Relaxed crystal structures

MnBrCl2 (C2/m), relaxed in r2SCAN+U+rVV10:
{"group": "C2/m", "cell": {"a": 6.398, "b": 10.442, "c": 6.03, "beta": 97.35}, "sites": [["Mn", "4g", 0, 0.1746, 0], ["Br", "4i", 0.1614, 0, 0.2461], ["Cl", "8j", 0.1779, 0.3233, 0.228]]}

Rb3Mn2Cl7 (I4/mmm), relaxed in r2SCAN+U+rVV10:
{"group": "I4/mmm", "cell": {"a": 5.03, "c": 26.048}, "sites": [["Rb", "2b", 0, 0, 0.5], ["Rb", "4e", 0, 0, 0.3184], ["Mn", "4e", 0, 0, 0.0985], ["Cl", "2a", 0, 0, 0], ["Cl", "8g", 0, 0.5, 0.0948], ["Cl", "4e", 0, 0, 0.1943]]}

Mn4AsCl5 (C2/m), relaxed in r2SCAN+U+rVV10:
{"group": "C2/m", "cell": {"a": 16.226, "b": 3.753, "c": 7.367, "beta": 103.71}, "sites": [["As", "2a", 0, 0, 0], ["Mn", "4i", 0.0089, 0.5, 0.2433], ["Mn", "4i", 0.1647, 0, 0.1007], ["Cl", "2c", 0, 0, 0.5], ["Cl", "4i", 0.1705, 0.5, 0.3371], ["Cl", "4i", 0.1728, 0.5, 0.8513]]}

Mn4AsCl5 (P2/m), relaxed in r2SCAN+U+rVV10:
{"group": "P2/m", "cell": {"a": 9.567, "b": 3.96, "c": 6.442, "beta": 103.38}, "sites": [["As", "1a", 0, 0, 0], ["Mn", "2n", 0.083, 0.5, 0.8096], ["Mn", "2m", 0.2695, 0, 0.2518], ["Cl", "2n", 0.3334, 0.5, 0.0444], ["Cl", "2n", 0.1765, 0.5, 0.4856], ["Cl", "1g", 0.5, 0, 0.5]]}

Mn4AsCl5 (P-1), relaxed in r2SCAN+U+rVV10:
{"group": "P-1", "cell": {"a": 9.607, "b": 7.964, "c": 6.585, "alpha": 105.67, "beta": 112.94, "gamma": 90.18}, "sites": [["As", "2i", 0.0163, 0.7591, 0.0133], ["Mn", "2i", 0.0765, 0.078, 0.3067], ["Mn", "2i", 0.0724, 0.5503, 0.2766], ["Mn", "2i", 0.3076, 0.7886, 0.1501], ["Mn", "2i", 0.7381, 0.7546, 0.0014], ["Cl", "2i", 0.478, 0.7268, -0.0303], ["Cl", "2i", 0.3565, 0.1057, 0.3381], ["Cl", "2i", 0.3413, 0.553, 0.3319], ["Cl", "2i", 0.8172, 0.0466, 0.3369], ["Cl", "2i", 0.8465, 0.6112, 0.3701]]}

Mn4AsCl5 (P2/m), relaxed in r2SCAN+U+rVV10:
{"group": "P2/m", "cell": {"a": 8.048, "b": 8.113, "c": 8.894, "beta": 103.01}, "sites": [["Mn", "2m", 0.0195, 0, 0.1827], ["Mn", "2m", 0.4261, 0, 0.8131], ["Mn", "4o", 0.294, 0.2728, 0.1776], ["As", "2m", 0.2569, 0, 0.0241], ["Cl", "2n", 0.251, 0.5, 0.008], ["Cl", "4o", 0.0801, 0.2494, 0.3232], ["Cl", "4o", 0.4186, 0.2526, 0.6777]]}

Mn4AsCl5 (Imma), relaxed in r2SCAN+U+rVV10:
{"group": "Imma", "cell": {"a": 9.213, "b": 8.179, "c": 17.526}, "sites": [["As", "4e", 0, 0.25, 0.0144], ["Mn", "8f", 0.1688, 0, 0], ["Mn", "8i", 0.1672, 0.25, 0.1357], ["Cl", "4e", 0, 0.25, 0.2398], ["Cl", "16j", 0.3019, 0.0062, 0.1158]]}

Mn4AsCl5 (P-1), relaxed in r2SCAN+U+rVV10:
{"group": "P-1", "cell": {"a": 11.243, "b": 8.018, "c": 7.03, "alpha": 105.34, "beta": 97.86, "gamma": 124.88}, "sites": [["As", "2i", 0.0739, 0.3174, 0.0665], ["Mn", "2i", 0.0673, 1.0065, 0.8016], ["Mn", "2i", 0.0561, 0.5088, 0.832], ["Mn", "2i", 0.3772, 0.5695, 0.1015], ["Mn", "2i", 0.2494, 0.5619, 0.4778], ["Cl", "2i", 0.506, 0.773, 0.4766], ["Cl", "2i", 0.361, 0.24, 0.9891], ["Cl", "2i", 0.3303, 0.7457, 0.8898], ["Cl", "2i", 0.1725, 0.2228, 0.5238], ["Cl", "2i", 0.1379, 0.7655, 0.5153]]}

Mn4AsCl5 (P-1), relaxed in r2SCAN+U+rVV10:
{"group": "P-1", "cell": {"a": 7.19, "b": 7.637, "c": 9.052, "alpha": 75.75, "beta": 76.82, "gamma": 80.59}, "sites": [["Mn", "2i", 0.0311, 0.0507, 0.3275], ["Mn", "2i", 0.0418, 0.5443, 0.3238], ["Mn", "2i", 0.3561, 0.1774, 0.7049], ["Mn", "2i", 0.4504, 0.2734, 0.2928], ["As", "2i", 0.1202, 0.2325, 0.5011], ["Cl", "2i", 0.1737, 0.3878, 0.8552], ["Cl", "2i", 0.2063, 0.8806, 0.8393], ["Cl", "2i", 0.3521, 0.5723, 0.1585], ["Cl", "2i", 0.3579, 0.0426, 0.169], ["Cl", "2i", 0.3818, 0.718, 0.5055]]}

CsMnCl3 (R-3m), relaxed in r2SCAN+U+rVV10:
{"group": "R-3m", "cell": {"a": 7.237, "c": 27.277}, "sites": [["Cs", "3a", 0, 0, 0], ["Cs", "6c", 0, 0, 0.2197], ["Mn", "3b", 0, 0, 0.5], ["Mn", "6c", 0, 0, 0.3844], ["Cl", "9e", 0.5, 0, 0], ["Cl", "18h", 0.1596, 0.8404, 0.5571]]}
